Relaxed surfaces of Zn2LiTlS4 (I-4)

Miller indices refer to the conventional cell with roughly a = 5.6 Å, c = 11.0 Å. A slab's termination, or an adsorbate's site, needn't be the most stable one. Unless it was free, the lattice is the bulk crystal's, which may come from another functional.

A (211) slab (5 Li, 20 S, 5 Tl and 10 Zn atoms), relaxed in r2SCAN+rVV10 with the first 15 atoms held:
40
Lattice="6.7403 0 0 -0.1289 10.3512 0 0 0 26.3367" pbc="T T F"
S 3.294 5.779 11.048
Zn 4.451 1.462 11.44
S 2.27 2.16 11.868
Tl 3.241 8.115 12.046
S 0.852 8.9 12.408
Li 2.161 4.416 12.652
S -0.063 5.268 12.861
Zn 1.08 0.717 13.258
S 5.584 1.334 13.471
Zn 6.611 7.369 13.863
S 4.431 8.067 14.291
Tl 5.531 3.67 14.469
S 3.142 4.456 14.831
Li 4.322 10.323 15.075
S 2.227 0.824 15.284
Tl 6.111 7.769 6.939
S 3.23 7.396 7.51
S 2.13 3.878 7.88
Li 4.408 3.748 8.133
S 0.849 10.259 8.536
Zn 2.792 9.182 8.715
Zn 2.129 5.947 8.926
Tl 1.215 2.223 9.468
S -0.009 6.623 9.472
S 5.511 2.98 10.045
Li 6.572 8.865 10.196
S 4.327 9.727 10.428
Zn 5.528 5.21 10.746
Zn 3.326 6.618 15.762
S 0.985 7.139 15.959
Zn 2.075 2.904 16.248
Tl 1.166 9.461 16.78
S 6.664 3.673 16.898
S 5.548 10.297 17.198
Li 6.184 6.012 17.438
Zn 5.27 2.089 17.616
S 4.004 6.75 17.985
Zn 4.071 8.925 18.144
S 3.141 2.135 18.445
S 2.615 0.151 18.917

A (100) slab (6 Li, 24 S, 6 Tl and 12 Zn atoms), relaxed in r2SCAN+rVV10 with the first 20 atoms held:
48
Lattice="5.5558 0 0 0 10.9541 0 0 0 30.9353" pbc="T T F"
S 1.455 1.301 12.571
S 4.048 4.176 12.624
S 1.323 6.778 12.808
S 4.285 9.653 12.756
Li 2.778 0 14.079
Tl 0 2.739 14.079
Zn 2.778 5.477 14.079
Zn 0 8.216 14.079
S 4.233 6.778 15.349
S 1.271 9.653 15.402
S 1.507 4.176 15.534
S 4.101 1.301 15.586
Zn 0 0 16.857
Zn 2.778 2.739 16.857
Li 0 5.477 16.857
Tl 2.778 8.216 16.857
S 1.455 1.301 18.127
S 4.048 4.176 18.18
S 4.285 9.653 18.312
S 1.323 6.778 18.364
S 3.56 8.763 7.274
S 1.986 7.342 7.368
Tl 4.76 3.503 8.242
Zn 5.459 8.147 8.582
Li 2.927 10.63 8.701
Zn 2.563 5.862 8.986
S 1.55 4.056 9.765
S 4.114 1.328 9.911
S 1.142 9.659 9.87
S 4.397 6.674 10.03
Zn 2.801 2.697 11.24
Zn 5.483 0.114 11.286
Tl 2.75 8.272 11.334
Li 0.191 5.256 11.372
Tl 0.028 2.795 19.602
Zn 2.85 5.591 19.649
Li 2.586 10.733 19.563
Zn 5.533 8.174 19.695
S 3.937 1.197 20.906
S 4.22 6.805 21.025
S 1.636 4.181 21.065
S 1.228 9.533 21.17
Zn 0.215 0.385 21.949
Li 5.407 5.153 22.235
Zn 2.874 2.67 22.353
Tl 3.574 8.98 22.693
S 0.792 1.865 23.568
S 4.774 3.286 23.661
